Relaxed crystal structures

AgNO2 (Imm2), relaxed in r2SCAN+rVV10:
{"group": "Imm2", "cell": {"a": 3.16, "b": 6.336, "c": 5.115}, "sites": [["Ag", "2a", 0, 0, 0], ["N", "2a", 0, 0, 0.4414], ["O", "4d", 0, 0.1662, 0.5738]]}

AgNO2 (Imm2), relaxed in r2SCAN:
{"group": "Imm2", "cell": {"a": 3.298, "b": 6.355, "c": 5.122}, "sites": [["Ag", "2a", 0, 0, 0], ["N", "2a", 0, 0, 0.4408], ["O", "4d", 0, 0.1658, 0.5725]]}

AgNO3 (R3c), relaxed in r2SCAN+rVV10:
{"group": "R3c", "cell": {"a": 5.126, "c": 15.827}, "sites": [["Ag", "6a", 0, 0, 0.008], ["N", "6a", 0, 0, 0.2261], ["O", "18b", 0.2732, 0.0726, 0.2253]]}

(NO2)AgF4 (P-1), relaxed in r2SCAN+rVV10:
{"group": "P-1", "cell": {"a": 6.357, "b": 5, "c": 3.88, "alpha": 122.34, "beta": 83.62, "gamma": 80.75}, "sites": [["Ag", "1a", 0, 0, 0], ["N", "1e", 0.5, 0.5, 0], ["O", "2i", 0.5658, 0.6581, 0.2757], ["F", "2i", 0.3001, -0.0139, 0.0313], ["F", "2i", 0.8951, 0.3125, 0.5991]]}

(NO2)AgF6 (R-3), relaxed in r2SCAN+rVV10:
{"group": "R-3", "cell": {"a": 6.985, "c": 9.004}, "sites": [["Ag", "3a", 0, 0, 0], ["N", "3b", 0, 0, 0.5], ["O", "6c", 0, 0, 0.3761], ["F", "18f", 0.1922, 0.2424, 0.1207]]}

AgNOF6 (R3), relaxed in r2SCAN+D4:
{"group": "R3", "cell": {"a": 7.165, "c": 7.81}, "sites": [["Ag", "3a", 0, 0, 0], ["N", "3a", 0, 0, 0.4406], ["O", "3a", 0, 0, 0.5769], ["F", "9b", 0.1785, 0.2395, 0.1403], ["F", "9b", 0.8214, 0.7625, 0.8588]]}

(NO2)AgF4 (I4/m), relaxed in r2SCAN+rVV10:
{"group": "I4/m", "cell": {"a": 5.835, "c": 8.755}, "sites": [["Ag", "2a", 0, 0, 0], ["N", "2b", 0, 0, 0.5], ["O", "4e", 0, 0, 0.3729], ["F", "8h", 0.2929, 0.1439, 0]]}

NH4AgCl4 (P-4), relaxed in r2SCAN+rVV10:
{"group": "P-4", "cell": {"a": 6.575, "c": 4.194}, "sites": [["Ag", "1a", 0, 0, 0], ["N", "1d", 0.5, 0.5, 0.5], ["Cl", "4h", 0.3054, 0.173, -0.0146], ["H", "4h", 0.4255, 0.3954, 0.3601]]}

NH4AgCl4 (P-4), relaxed in vdW-DF-cx:
{"group": "P-4", "cell": {"a": 6.576, "c": 4.326}, "sites": [["Ag", "1a", 0, 0, 0], ["N", "1d", 0.5, 0.5, 0.5], ["Cl", "4h", 0.3064, 0.1729, -0.0065], ["H", "4h", 0.4243, 0.3947, 0.3622]]}
